Relaxed crystal structures

USi3 (Pm-3m), relaxed in PBEsol:
{"group": "Pm-3m", "cell": {"a": 3.985}, "sites": [["U", "1a", 0, 0, 0], ["Si", "3c", 0, 0.5, 0.5]]}
